Relaxed structures from a DFT study of gaseous HfEtCl2; name: dichloro(ethyl)hafnium

They can include metastable forms and fragments. An ion may have rearranged or come apart. Learned potentials proposed many of the starting structures.

The neutral form of HfEtCl2 (2 C, 2 Cl, 5 H and 1 Hf atoms, doublet), relaxed in ωB97X-D3(BJ):
10
pbc="F F F"
Hf 0.845 0.854 -1.34
C -0.85 -0.244 1.098
C 0.183 -0.699 0.055
H -1.146 -1.057 1.768
H -0.46 0.565 1.723
H -1.761 0.133 0.623
H -0.215 -1.529 -0.55
H 1.081 -1.103 0.545
Cl 2.597 0.167 -2.74
Cl -0.273 2.912 -1.181

The cation of HfEtCl2 (2 C, 2 Cl, 5 H and 1 Hf atoms, charge +1, singlet), relaxed in ωB97X-D3(BJ):
10
pbc="F F F"
Hf 0.4 0.957 -1
C -0.903 -0.781 0.274
C 0.449 -0.23 0.752
H -0.89 -1.846 0.045
H -1.735 -0.545 0.938
H -1.284 -0.345 -0.724
H 1.224 -0.995 0.796
H 0.376 0.304 1.699
Cl 2.109 0.33 -2.367
Cl 0.256 3.152 -0.412

The anion of HfEtCl2 (2 C, 2 Cl, 5 H and 1 Hf atoms, charge -1, singlet), relaxed in ωB97X-D3(BJ):
10
pbc="F F F"
Hf 0.922 0.595 1.495
C -1.078 -0.422 -0.821
C 0.394 -0.097 -0.543
H -1.437 -1.214 -0.155
H -1.714 0.452 -0.641
H -1.265 -0.753 -1.852
H 1.032 -0.978 -0.723
H 0.754 0.701 -1.215
Cl -0.912 0.767 3.032
Cl 3.303 0.949 1.423
